Relaxed point defects in ZnCuGaSe3 (I-42d)

Each is one defect in a periodic cell, named by the atoms that it adds and removes. Nearby atoms may have rearranged, and its site needn't be the most stable one. Unless it was free, the lattice is the bulk crystal's, which may come from another functional.

Ga in place of one Se atom (Cu16Ga17Se47Zn16, charge +3), relaxed in r2SCAN:
96
Lattice="0 11.2573 0 11.2573 5.6287 0 2.8143 -2.8143 -16.7455" pbc="T T T"
Zn 8.425 2.824 -16.731
Zn 5.618 5.64 -16.732
Se 12.634 4.184 -15.373
Se 9.826 1.413 -15.319
Se 7.012 4.205 -15.288
Se 4.201 7.046 -15.323
Se 9.818 7.037 -15.333
Se 7.073 9.848 -15.309
Se 12.683 9.864 -15.29
Ga 4.462 0.774 -14.85
Ga 5.668 8.383 -13.963
Ga 11.237 8.429 -13.953
Ga 11.235 2.791 -13.921
Cu 2.838 5.648 -13.928
Cu 8.437 5.631 -13.948
Cu 8.451 11.266 -13.925
Ga 5.675 2.855 -13.801
Cu 2.574 -0.263 -13.741
Se 9.831 4.241 -12.57
Se 7.086 7.034 -12.554
Se 12.727 7.075 -12.554
Se 9.834 9.845 -12.571
Se 4.289 9.891 -12.572
Se 12.711 12.677 -12.57
Se 7.151 1.42 -12.49
Se 4.172 4.245 -12.529
Ga 11.259 5.64 -11.163
Ga 5.627 5.662 -11.158
Cu 2.807 8.494 -11.197
Cu 8.456 8.452 -11.176
Ga 11.265 11.261 -11.189
Ga 5.689 0.058 -11.08
Cu 2.822 2.853 -11.128
Cu 8.51 2.868 -11.111
Se 4.212 1.429 -9.778
Se 7.038 4.248 -9.799
Se 12.683 4.244 -9.806
Se 9.847 7.05 -9.81
Se 4.209 7.096 -9.826
Se 7.07 9.842 -9.787
Se 12.667 9.871 -9.798
Se 9.847 12.648 -9.796
Zn 2.816 5.664 -8.394
Zn 8.448 5.651 -8.366
Zn 11.252 8.464 -8.366
Zn 11.253 14.088 -8.377
Zn 2.813 0.015 -8.347
Zn 5.63 2.848 -8.344
Zn 5.626 8.464 -8.345
Zn 8.44 11.267 -8.339
Se 9.84 4.235 -6.95
Se 4.212 4.267 -6.955
Se 1.405 7.039 -6.958
Se 1.402 1.415 -6.947
Se 7.036 7.039 -6.946
Se 4.219 9.874 -6.933
Se 9.846 9.866 -6.935
Se 7.029 12.67 -6.936
Ga 2.816 2.835 -5.59
Ga 8.44 2.82 -5.56
Cu 5.631 5.638 -5.588
Cu 11.253 5.635 -5.603
Ga 2.816 8.442 -5.574
Ga 8.436 8.452 -5.566
Cu 5.632 11.266 -5.573
Cu 11.257 11.272 -5.594
Se 4.22 1.394 -4.201
Se 1.411 4.277 -4.211
Se 7.028 4.277 -4.198
Se 4.217 6.999 -4.196
Se 9.833 6.986 -4.207
Se 1.402 9.9 -4.21
Se 7.031 9.895 -4.186
Se 9.849 12.626 -4.195
Ga 11.261 8.442 -2.91
Ga 11.248 14.095 -2.862
Ga 5.628 2.831 -2.85
Cu 2.832 5.617 -2.821
Cu 8.431 5.63 -2.812
Ga 5.618 8.446 -2.841
Cu 2.838 11.241 -2.843
Cu 8.451 11.25 -2.804
Se 1.36 1.344 -1.5
Se 1.424 7.035 -1.461
Se 6.994 7.005 -1.452
Se 9.82 9.777 -1.453
Se 7.038 12.678 -1.455
Se 9.832 15.474 -1.45
Se 4.198 4.229 -1.413
Se 4.209 9.853 -1.432
Zn 10.911 11.541 -0.344
Zn 2.924 2.587 -0.213
Zn 5.666 11.248 -0.077
Zn 8.359 8.415 -0.02
Zn 8.42 14.091 -0.006
Zn 11.241 16.839 -0.036

Ga in place of one Se atom (Cu16Ga17Se47Zn16, charge -1), relaxed in r2SCAN:
96
Lattice="0 11.2573 0 11.2573 5.6287 0 2.8143 -2.8143 -16.7455" pbc="T T T"
Zn 5.66 -0.048 -16.708
Zn 2.84 2.733 -16.684
Se 12.64 4.159 -15.395
Se 4.278 6.975 -15.368
Se 9.865 1.384 -15.333
Se 7.046 4.175 -15.335
Se 9.857 7.028 -15.327
Se 7.072 9.81 -15.327
Se 12.68 9.814 -15.317
Se 4.218 1.306 -15.209
Cu 2.547 0.039 -13.988
Cu 2.866 5.609 -14.005
Cu 8.464 5.586 -13.989
Cu 8.402 11.285 -13.978
Ga 5.671 2.785 -13.879
Ga 11.256 2.798 -13.936
Ga 11.212 8.474 -13.919
Ga 5.531 8.532 -13.795
Se 4.206 4.224 -12.557
Se 9.846 4.219 -12.558
Se 7.131 6.997 -12.6
Ga 3.881 9.848 -12.563
Se 9.748 9.858 -12.561
Se 12.671 12.587 -12.605
Se 7.12 1.44 -12.527
Se 12.666 7.116 -12.514
Ga 5.523 -0.088 -11.317
Ga 11.253 5.647 -11.182
Ga 5.68 5.658 -11.239
Cu 8.406 8.425 -11.153
Ga 11.21 11.237 -11.197
Cu 2.866 2.832 -11.116
Cu 8.447 2.861 -11.142
Cu 2.55 8.406 -11.123
Se 4.226 7.141 -9.906
Se 7.039 4.263 -9.778
Se 9.851 7.056 -9.787
Se 7.072 9.897 -9.798
Se 12.673 9.885 -9.805
Se 9.851 12.684 -9.792
Se 4.268 1.464 -9.744
Se 12.634 4.28 -9.727
Zn 2.874 0.071 -8.371
Zn 2.838 5.709 -8.445
Zn 8.447 5.659 -8.366
Zn 5.681 8.496 -8.407
Zn 11.276 8.463 -8.364
Zn 8.441 11.268 -8.373
Zn 5.63 2.854 -8.336
Zn 11.234 14.082 -8.336
Se 1.428 7.041 -6.95
Se 1.418 1.41 -6.925
Se 9.829 4.243 -6.916
Se 4.204 4.297 -6.95
Se 7.036 7.046 -6.937
Se 4.23 9.861 -6.946
Se 9.857 9.871 -6.936
Se 7.053 12.673 -6.925
Ga 2.822 2.846 -5.569
Cu 5.638 5.644 -5.571
Cu 11.266 5.628 -5.566
Ga 2.826 8.457 -5.561
Ga 8.454 8.451 -5.561
Cu 5.636 11.261 -5.579
Cu 11.278 11.265 -5.587
Ga 8.439 14.073 -5.532
Se 4.225 1.384 -4.201
Se 1.411 4.262 -4.187
Se 7.028 4.262 -4.178
Se 4.22 7.005 -4.188
Se 9.855 7.001 -4.184
Se 1.411 9.874 -4.175
Se 7.046 9.888 -4.19
Se 9.866 12.62 -4.193
Ga 5.629 2.809 -2.81
Cu 2.832 5.617 -2.803
Cu 8.453 5.623 -2.801
Ga 5.63 8.444 -2.829
Ga 11.277 8.431 -2.815
Cu 8.468 11.245 -2.804
Cu 2.83 11.258 -2.803
Ga 11.275 14.036 -2.805
Se 7.02 7.013 -1.451
Se 7.051 12.645 -1.451
Se 1.414 1.389 -1.43
Se 4.218 4.212 -1.422
Se 1.397 6.959 -1.423
Se 4.238 9.845 -1.443
Se 9.869 9.843 -1.431
Se 9.869 15.471 -1.45
Zn 5.643 5.599 0
Zn 2.82 8.399 -0.031
Zn 8.422 8.437 -0.035
Zn 0.067 11.176 0.001
Zn 5.636 11.259 -0.006
Zn 8.472 14.049 -0.017

Ga in place of one Se atom (Cu16Ga17Se47Zn16, charge -3), relaxed in r2SCAN:
96
Lattice="0 11.2573 0 11.2573 5.6287 0 2.8143 -2.8143 -16.7455" pbc="T T T"
Zn 5.657 -0.019 -16.704
Zn 8.463 2.802 -16.717
Zn 2.828 2.859 -16.728
Zn 2.854 8.391 -16.705
Zn 8.436 8.467 -16.727
Zn 11.275 11.262 -16.731
Se 4.23 1.458 -15.353
Se 12.653 4.236 -15.397
Se 9.883 1.421 -15.301
Se 7.053 4.217 -15.332
Se 4.253 7 -15.349
Se 9.84 7.032 -15.331
Se 7.048 9.827 -15.344
Se 12.654 9.848 -15.294
Cu 2.781 0.085 -14.065
Cu 2.837 5.651 -13.966
Cu 8.367 11.315 -14.004
Ga 5.662 2.803 -13.897
Ga 11.341 2.819 -13.912
Cu 8.468 5.605 -13.948
Ga 11.174 8.48 -13.881
Ga 5.429 8.63 -13.689
Se 4.196 4.225 -12.553
Se 9.871 4.214 -12.563
Se 7.093 6.981 -12.571
Se 12.697 7.079 -12.617
Ga 3.709 9.858 -12.572
Se 9.659 9.852 -12.568
Se 7.078 1.443 -12.541
Se 12.719 12.634 -12.506
Ga 5.414 11.06 -11.401
Cu 2.834 2.789 -11.159
Cu 8.465 2.826 -11.18
Ga 5.675 5.632 -11.209
Ga 11.325 5.628 -11.212
Ga 11.19 11.222 -11.248
Cu 2.808 8.366 -11.06
Cu 8.374 8.395 -11.131
Se 4.258 1.454 -9.764
Se 7.059 4.212 -9.782
Se 4.248 6.984 -9.753
Se 9.883 7.026 -9.814
Se 7.058 9.872 -9.783
Se 12.659 9.851 -9.826
Se 9.853 12.67 -9.784
Se 12.666 4.225 -9.742
Zn 2.871 0.053 -8.41
Zn 5.616 2.827 -8.353
Zn 2.823 5.585 -8.391
Zn 8.455 5.644 -8.403
Zn 11.284 8.442 -8.388
Zn 5.684 8.465 -8.412
Zn 8.447 11.233 -8.399
Zn 11.236 14.092 -8.355
Se 1.423 7.022 -6.961
Se 4.233 9.853 -6.957
Se 1.424 1.392 -6.933
Se 4.213 4.233 -6.89
Se 9.825 4.248 -6.911
Se 7.06 7.027 -6.933
Se 9.876 9.856 -6.934
Se 7.059 12.653 -6.935
Cu 5.646 5.64 -5.573
Cu 11.262 5.642 -5.572
Ga 2.821 8.449 -5.591
Ga 8.464 8.444 -5.565
Cu 5.635 11.255 -5.588
Cu 11.282 11.262 -5.581
Ga 2.819 2.799 -5.536
Ga 8.433 14.068 -5.55
Se 4.241 1.358 -4.168
Se 1.409 4.248 -4.172
Se 7.032 4.253 -4.177
Se 4.217 7.009 -4.206
Se 9.86 7.007 -4.172
Se 1.425 9.894 -4.203
Se 7.048 9.884 -4.197
Se 9.862 12.627 -4.199
Ga 5.642 2.809 -2.795
Cu 2.836 5.621 -2.807
Cu 8.446 5.626 -2.799
Ga 5.618 8.448 -2.831
Ga 11.267 8.442 -2.785
Cu 2.817 11.256 -2.784
Cu 8.463 11.25 -2.807
Ga 11.267 14.079 -2.831
Se 1.405 7.024 -1.476
Se 7.011 7.022 -1.46
Se 1.407 1.396 -1.42
Se 4.24 4.229 -1.43
Se 4.238 9.854 -1.44
Se 9.865 9.871 -1.418
Se 7.062 12.651 -1.438
Se 9.862 15.487 -1.444
Zn 2.796 8.44 -0.006
Zn 8.411 8.445 -0.021

Ga in place of one Se atom (Cu16Ga17Se47Zn16, charge +2, atomic moments summing to 0.7 μB), relaxed in r2SCAN:
96
Lattice="0 11.2573 0 11.2573 5.6287 0 2.8143 -2.8143 -16.7455" pbc="T T T"
Zn 8.401 2.815 -16.718
Zn 5.655 5.614 -16.715
Zn 11.235 11.266 -16.743
Se 12.631 4.173 -15.37
Se 9.826 1.404 -15.317
Se 7.002 4.181 -15.264
Se 4.219 7.046 -15.332
Se 9.822 7.035 -15.317
Se 7.068 9.857 -15.322
Se 12.694 9.863 -15.283
Ga 4.356 0.899 -14.987
Ga 5.673 8.407 -13.97
Ga 11.222 2.788 -13.917
Cu 8.418 5.625 -13.947
Cu 2.846 5.667 -13.932
Ga 11.24 8.434 -13.946
Cu 8.446 11.261 -13.92
Cu 2.582 -0.245 -13.758
Ga 5.559 2.809 -13.825
Se 9.829 4.249 -12.566
Se 7.087 7.053 -12.554
Se 12.736 7.086 -12.555
Se 4.287 9.906 -12.587
Se 9.836 9.853 -12.567
Se 12.709 12.686 -12.569
Se 7.141 1.439 -12.506
Se 4.173 4.289 -12.5
Ga 11.267 5.642 -11.171
Ga 5.631 5.682 -11.156
Cu 2.827 8.509 -11.222
Cu 8.462 8.46 -11.171
Ga 11.271 11.269 -11.187
Ga 5.707 0.066 -11.118
Cu 2.839 2.857 -11.127
Cu 8.5 2.865 -11.12
Se 4.227 1.425 -9.788
Se 12.693 4.247 -9.811
Se 7.043 4.259 -9.798
Se 4.209 7.109 -9.815
Se 9.859 7.054 -9.809
Se 7.071 9.854 -9.79
Se 12.666 9.869 -9.799
Se 9.861 12.664 -9.794
Zn 2.824 0.022 -8.359
Zn 5.636 2.849 -8.357
Zn 2.818 5.659 -8.4
Zn 8.454 5.654 -8.369
Zn 11.257 8.468 -8.359
Zn 8.449 11.279 -8.353
Zn 11.265 14.098 -8.373
Zn 5.632 8.477 -8.348
Se 4.215 4.262 -6.957
Se 1.411 7.036 -6.961
Se 1.41 1.413 -6.948
Se 9.84 4.236 -6.946
Se 7.038 7.039 -6.947
Se 4.219 9.878 -6.929
Se 9.841 9.868 -6.936
Se 7.036 12.672 -6.94
Ga 2.822 2.83 -5.583
Ga 8.44 2.82 -5.554
Cu 5.634 5.639 -5.587
Cu 11.257 5.637 -5.603
Ga 2.82 8.434 -5.576
Ga 8.437 8.449 -5.564
Cu 5.641 11.268 -5.575
Cu 11.263 11.269 -5.596
Se 4.228 1.387 -4.202
Se 1.413 4.271 -4.207
Se 7.023 4.268 -4.191
Se 4.219 6.994 -4.193
Se 9.829 6.979 -4.21
Se 1.401 9.88 -4.22
Se 7.034 9.889 -4.182
Se 9.855 12.62 -4.197
Ga 11.27 8.419 -2.907
Cu 2.858 11.204 -2.865
Ga 11.256 14.08 -2.856
Ga 5.622 2.823 -2.827
Cu 2.84 5.603 -2.81
Cu 8.431 5.623 -2.804
Ga 5.626 8.434 -2.832
Cu 8.459 11.247 -2.801
Se 1.365 1.299 -1.543
Se 9.83 9.768 -1.453
Se 4.181 4.2 -1.393
Se 1.426 7.024 -1.448
Se 6.995 6.996 -1.433
Se 4.224 9.844 -1.429
Se 7.039 12.66 -1.444
Se 9.835 15.46 -1.447
Zn 10.925 11.517 -0.322
Zn 2.799 2.615 -0.155
Zn 8.362 8.419 -0.004
Zn 5.65 11.252 -0.043
Zn 11.249 16.839 -0.04

Ga in place of one Se atom (Cu16Ga17Se47Zn16, charge -2, atomic moments summing to 0.5 μB), relaxed in r2SCAN:
96
Lattice="0 11.2573 0 11.2573 5.6287 0 2.8143 -2.8143 -16.7455" pbc="T T T"
Zn 5.658 -0.028 -16.706
Zn 2.841 2.8 -16.715
Zn 8.462 2.794 -16.731
Zn 2.864 8.374 -16.713
Zn 8.444 8.457 -16.741
Se 12.641 4.198 -15.389
Se 4.27 6.984 -15.358
Se 4.222 1.393 -15.293
Se 9.872 1.396 -15.322
Se 7.05 4.197 -15.335
Se 9.853 7.032 -15.331
Se 7.059 9.817 -15.339
Se 12.668 9.828 -15.31
Cu 2.666 0.061 -14.021
Cu 2.848 5.627 -13.992
Cu 8.468 5.596 -13.971
Cu 8.387 11.292 -13.991
Ga 5.665 2.793 -13.893
Ga 11.29 2.803 -13.926
Ga 11.204 8.475 -13.901
Ga 5.486 8.578 -13.745
Se 4.202 4.227 -12.559
Se 9.859 4.218 -12.561
Se 7.114 6.984 -12.582
Se 12.686 7.101 -12.559
Ga 3.804 9.848 -12.567
Se 9.717 9.857 -12.562
Se 12.689 12.607 -12.559
Se 7.101 1.44 -12.538
Ga 5.466 11.12 -11.361
Cu 8.455 2.844 -11.165
Ga 5.674 5.645 -11.219
Ga 11.287 5.64 -11.196
Ga 11.204 11.232 -11.217
Cu 2.856 2.82 -11.131
Cu 2.669 8.39 -11.095
Cu 8.388 8.419 -11.145
Se 4.269 1.465 -9.751
Se 7.052 4.238 -9.78
Se 4.229 7.05 -9.817
Se 9.863 7.046 -9.803
Se 7.06 9.89 -9.789
Se 12.662 9.869 -9.812
Se 9.849 12.675 -9.789
Se 12.642 4.25 -9.734
Zn 2.87 0.062 -8.402
Zn 2.828 5.645 -8.406
Zn 8.453 5.653 -8.386
Zn 5.678 8.477 -8.413
Zn 11.275 8.454 -8.376
Zn 8.443 11.249 -8.384
Zn 5.63 2.846 -8.339
Zn 11.233 14.086 -8.343
Se 4.227 9.859 -6.955
Se 1.421 1.4 -6.933
Se 9.825 4.244 -6.913
Se 4.208 4.263 -6.915
Se 1.423 7.035 -6.949
Se 7.048 7.036 -6.937
Se 9.866 9.864 -6.931
Se 7.057 12.661 -6.928
Ga 2.818 2.821 -5.554
Cu 5.643 5.643 -5.571
Cu 11.264 5.635 -5.57
Ga 8.457 8.447 -5.563
Ga 2.826 8.455 -5.573
Cu 5.634 11.256 -5.584
Cu 11.28 11.263 -5.581
Ga 8.434 14.07 -5.54
Se 4.232 1.373 -4.186
Se 1.411 4.252 -4.178
Se 7.03 4.259 -4.176
Se 4.22 7.007 -4.194
Se 9.857 7.005 -4.178
Se 1.416 9.885 -4.189
Se 7.047 9.886 -4.193
Se 9.864 12.626 -4.195
Ga 5.636 2.808 -2.803
Cu 2.836 5.616 -2.805
Cu 8.451 5.624 -2.799
Ga 5.623 8.448 -2.83
Ga 11.274 8.433 -2.797
Cu 8.468 11.246 -2.805
Cu 2.825 11.257 -2.795
Ga 11.27 14.061 -2.818
Se 1.402 6.995 -1.457
Se 7.013 7.018 -1.459
Se 1.409 1.388 -1.419
Se 4.232 4.221 -1.427
Se 4.239 9.85 -1.441
Se 9.869 9.856 -1.426
Se 7.057 12.648 -1.446
Se 9.867 15.479 -1.445
Zn 2.808 8.415 -0.023
Zn 8.419 8.437 -0.032
Zn 8.469 14.059 -0.002

Ga in place of one Cu atom (Cu15Ga17Se48Zn16, charge +2), loosely relaxed in r2SCAN:
96
Lattice="0 11.2573 0 11.2573 5.6287 0 2.8143 -2.8143 -16.7455" pbc="T T T"
Se 4.209 7.029 -15.351
Se 4.205 1.404 -15.324
Se 9.845 1.411 -15.31
Se 7.047 4.207 -15.316
Se 12.678 4.235 -15.34
Se 9.84 7.053 -15.327
Se 7.034 9.858 -15.312
Se 12.673 9.862 -15.322
Cu 2.788 0.016 -13.973
Ga 5.626 2.8 -13.958
Ga 11.222 2.886 -13.998
Cu 2.851 5.614 -13.984
Cu 8.45 5.629 -13.98
Ga 5.666 8.371 -14.003
Ga 11.262 8.45 -13.959
Cu 8.447 11.256 -13.955
Se 7.06 1.39 -12.567
Se 4.182 4.209 -12.572
Se 9.792 4.215 -12.561
Se 7.097 7.04 -12.566
Se 12.711 7.048 -12.571
Se 4.189 9.856 -12.579
Se 9.834 9.865 -12.567
Se 12.702 12.652 -12.585
Ga 5.669 5.583 -11.261
Ga 11.222 5.673 -11.262
Cu 2.819 2.812 -11.175
Cu 8.411 2.807 -11.174
Ga 2.815 8.438 -11.167
Cu 8.479 8.447 -11.178
Ga 5.665 0.04 -11.121
Ga 11.227 11.213 -11.12
Se 4.212 1.421 -9.791
Se 7.033 4.235 -9.8
Se 12.664 4.231 -9.792
Se 4.224 7.022 -9.788
Se 9.857 7.021 -9.801
Se 7.064 9.845 -9.808
Se 12.675 9.826 -9.793
Se 9.824 12.663 -9.805
Zn 8.442 5.633 -8.363
Zn 2.871 0.034 -8.315
Zn 5.627 2.832 -8.338
Zn 2.751 5.587 -8.316
Zn 11.254 8.425 -8.334
Zn 5.677 8.505 -8.312
Zn 8.44 11.257 -8.336
Zn 11.205 14.011 -8.31
Se 1.416 1.384 -6.929
Se 4.212 4.241 -6.931
Se 9.843 4.233 -6.941
Se 1.408 7.029 -6.921
Se 7.039 7.026 -6.94
Se 4.219 9.854 -6.918
Se 9.845 9.85 -6.935
Se 7.04 12.666 -6.937
Cu 5.63 5.633 -5.568
Cu 11.253 5.621 -5.566
Cu 11.249 11.247 -5.567
Cu 5.636 11.267 -5.569
Ga 2.813 2.813 -5.53
Ga 2.812 8.44 -5.512
Ga 8.44 8.443 -5.531
Ga 8.44 14.072 -5.532
Se 4.227 1.369 -4.184
Se 1.406 4.26 -4.186
Se 7.033 4.264 -4.186
Se 4.228 6.994 -4.179
Se 9.851 6.994 -4.186
Se 1.403 9.889 -4.178
Se 7.034 9.892 -4.185
Se 9.849 12.622 -4.186
Ga 5.631 2.816 -2.819
Cu 2.818 5.623 -2.801
Cu 8.442 5.629 -2.803
Ga 5.634 8.445 -2.818
Ga 11.251 8.446 -2.822
Cu 2.819 11.256 -2.802
Cu 8.439 11.259 -2.799
Ga 11.256 14.064 -2.818
Se 1.402 1.398 -1.446
Se 4.225 4.227 -1.432
Se 1.408 7.022 -1.438
Se 7.032 7.024 -1.439
Se 4.225 9.857 -1.437
Se 9.849 9.862 -1.434
Se 7.031 12.657 -1.434
Se 9.85 15.485 -1.441
Zn 2.799 2.818 -0.03
Zn 5.627 5.631 -0.022
Zn 11.25 5.634 -0.04
Zn 2.834 8.421 -0.03
Zn 8.423 8.457 -0.033
Zn 5.617 11.267 -0.022
Zn 11.251 11.265 -0.019
Zn 8.439 14.078 -0.027

Ga in place of one Cu atom (Cu15Ga17Se48Zn16, charge +1, atomic moments summing to 0.7 μB), relaxed in r2SCAN:
96
Lattice="0 11.2573 0 11.2573 5.6287 0 2.8143 -2.8143 -16.7455" pbc="T T T"
Se 4.211 1.42 -15.333
Se 9.819 1.413 -15.347
Se 7.035 4.222 -15.332
Se 12.669 4.222 -15.328
Se 4.207 7.046 -15.328
Se 9.847 7.042 -15.331
Se 12.671 9.85 -15.325
Se 7.062 9.851 -15.346
Cu 2.793 0.017 -13.978
Ga 5.635 2.81 -13.951
Ga 11.206 2.843 -13.994
Cu 2.84 5.615 -13.969
Cu 8.446 5.627 -13.984
Ga 5.681 8.412 -13.994
Ga 11.258 8.442 -13.951
Cu 8.447 11.256 -13.963
Se 7.109 1.434 -12.577
Se 4.193 4.213 -12.563
Se 9.808 4.232 -12.572
Se 7.083 7.024 -12.573
Se 12.703 7.042 -12.565
Se 9.785 9.82 -12.577
Se 4.291 9.94 -12.64
Se 12.598 12.58 -12.636
Ga 5.689 0.07 -11.162
Cu 2.818 2.813 -11.176
Cu 8.464 2.821 -11.172
Ga 5.687 5.569 -11.22
Ga 11.206 5.685 -11.224
Ga 2.821 8.441 -11.164
Cu 8.429 8.433 -11.171
Ga 11.197 11.188 -11.164
Se 4.224 1.426 -9.798
Se 7.07 4.204 -9.791
Se 9.823 7.049 -9.791
Se 12.66 9.825 -9.802
Se 7.055 9.864 -9.804
Se 9.827 12.642 -9.803
Se 12.573 4.314 -9.717
Se 4.313 6.931 -9.707
Zn 8.442 5.633 -8.356
Zn 2.857 0.047 -8.329
Zn 5.629 2.83 -8.341
Zn 2.766 5.57 -8.326
Zn 11.257 8.423 -8.336
Zn 5.683 8.484 -8.316
Zn 8.439 11.255 -8.335
Zn 11.199 14.022 -8.324
Se 1.417 1.394 -6.915
Se 4.213 4.226 -6.915
Se 9.835 4.226 -6.928
Se 1.411 7.026 -6.934
Se 7.053 7.028 -6.919
Se 4.217 9.856 -6.932
Se 9.85 9.852 -6.929
Se 7.034 12.66 -6.929
Cu 5.629 5.63 -5.568
Cu 11.253 5.62 -5.569
Cu 5.631 11.26 -5.57
Cu 11.253 11.253 -5.571
Ga 2.812 2.813 -5.522
Ga 2.811 8.442 -5.532
Ga 8.451 8.444 -5.528
Ga 8.436 14.07 -5.532
Se 4.227 1.366 -4.178
Se 1.401 4.263 -4.18
Se 7.03 4.259 -4.181
Se 4.222 6.998 -4.185
Se 9.858 6.995 -4.178
Se 1.404 9.888 -4.182
Se 7.036 9.891 -4.184
Se 9.851 12.624 -4.186
Ga 5.629 2.814 -2.816
Cu 2.812 5.629 -2.804
Cu 8.442 5.627 -2.804
Ga 5.629 8.445 -2.823
Ga 11.26 8.443 -2.817
Cu 2.817 11.255 -2.801
Cu 8.446 11.255 -2.802
Ga 11.255 14.068 -2.822
Se 1.405 1.396 -1.438
Se 4.215 4.226 -1.441
Se 1.404 7.03 -1.44
Se 7.03 7.027 -1.444
Se 4.226 9.857 -1.437
Se 9.852 9.856 -1.436
Se 7.043 12.661 -1.441
Se 9.853 15.487 -1.44
Zn 2.804 2.819 -0.019
Zn 5.608 5.639 -0.034
Zn 11.248 5.635 -0.027
Zn 2.808 8.446 -0.024
Zn 8.432 8.448 -0.027
Zn 5.644 11.257 -0.031
Zn 11.251 11.265 -0.022
Zn 8.445 14.078 -0.019

Ga in place of one Zn atom (Cu16Ga17Se48Zn15, charge +1), loosely relaxed in r2SCAN:
96
Lattice="0 11.2573 0 11.2573 5.6287 0 2.8143 -2.8143 -16.7455" pbc="T T T"
Zn 5.648 0.016 -16.708
Ga 2.818 8.44 -16.743
Zn 11.23 11.248 -16.71
Se 4.211 1.419 -15.318
Se 9.828 1.422 -15.317
Se 7.039 4.224 -15.308
Se 12.687 4.201 -15.323
Se 4.206 7.05 -15.326
Se 9.859 7.03 -15.31
Se 7.06 9.837 -15.318
Se 12.672 9.846 -15.317
Cu 2.83 -0.003 -13.953
Cu 2.805 5.631 -13.955
Cu 8.447 5.63 -13.951
Ga 5.629 2.816 -13.916
Ga 11.237 2.777 -13.896
Ga 11.265 8.44 -13.915
Ga 5.648 8.479 -13.898
Cu 8.447 11.256 -13.946
Se 7.075 1.407 -12.563
Se 4.18 4.231 -12.568
Se 9.82 4.226 -12.566
Se 7.066 7.029 -12.568
Se 12.71 7.021 -12.566
Se 9.816 9.847 -12.562
Se 12.703 12.655 -12.553
Se 4.184 9.854 -12.549
Ga 5.634 0.01 -11.178
Cu 2.816 2.812 -11.18
Cu 8.449 2.814 -11.177
Ga 5.623 5.627 -11.18
Ga 11.26 5.628 -11.18
Cu 2.813 8.438 -11.167
Cu 8.439 8.437 -11.178
Ga 11.252 11.245 -11.175
Se 4.216 1.412 -9.805
Se 7.047 4.224 -9.812
Se 12.673 4.222 -9.804
Se 4.212 7.031 -9.8
Se 9.844 7.035 -9.809
Se 12.677 9.847 -9.806
Se 7.049 9.855 -9.808
Se 9.843 12.661 -9.804
Zn 2.815 0.007 -8.382
Zn 5.63 2.823 -8.374
Zn 2.813 5.624 -8.37
Zn 8.441 5.634 -8.383
Zn 5.628 8.45 -8.379
Zn 11.254 8.447 -8.375
Zn 8.44 11.265 -8.371
Zn 11.258 14.068 -8.372
Se 1.409 1.398 -6.947
Se 4.22 4.23 -6.936
Se 9.841 4.228 -6.95
Se 1.407 7.02 -6.939
Se 7.035 7.026 -6.948
Se 4.219 9.865 -6.949
Se 9.845 9.86 -6.941
Se 7.034 12.659 -6.938
Ga 2.815 2.807 -5.566
Cu 5.633 5.627 -5.575
Cu 11.257 5.624 -5.595
Ga 2.823 8.438 -5.576
Ga 8.439 8.439 -5.568
Cu 5.625 11.257 -5.574
Cu 11.254 11.254 -5.57
Ga 8.444 14.072 -5.563
Se 4.217 1.369 -4.179
Se 1.411 4.251 -4.183
Se 7.042 4.256 -4.18
Se 4.22 6.997 -4.19
Se 9.849 6.988 -4.196
Se 1.416 9.894 -4.201
Se 7.038 9.884 -4.19
Se 9.851 12.634 -4.177
Ga 11.224 8.459 -2.85
Ga 5.629 2.813 -2.82
Cu 2.818 5.628 -2.802
Cu 8.439 5.638 -2.799
Ga 5.627 8.442 -2.834
Cu 2.817 11.249 -2.799
Cu 8.439 11.255 -2.803
Ga 11.293 14.065 -2.849
Se 1.391 1.387 -1.42
Se 4.216 4.221 -1.429
Se 1.405 7.03 -1.434
Se 7.022 7.024 -1.435
Se 4.234 9.862 -1.431
Se 9.852 9.857 -1.431
Se 7.041 12.663 -1.431
Se 9.863 15.501 -1.418
Zn 5.608 5.64 -0.005
Zn 2.841 8.426 -0.029
Zn 8.422 8.451 -0.031
Zn 5.654 11.244 -0.001
Zn 11.253 11.264 -0.004
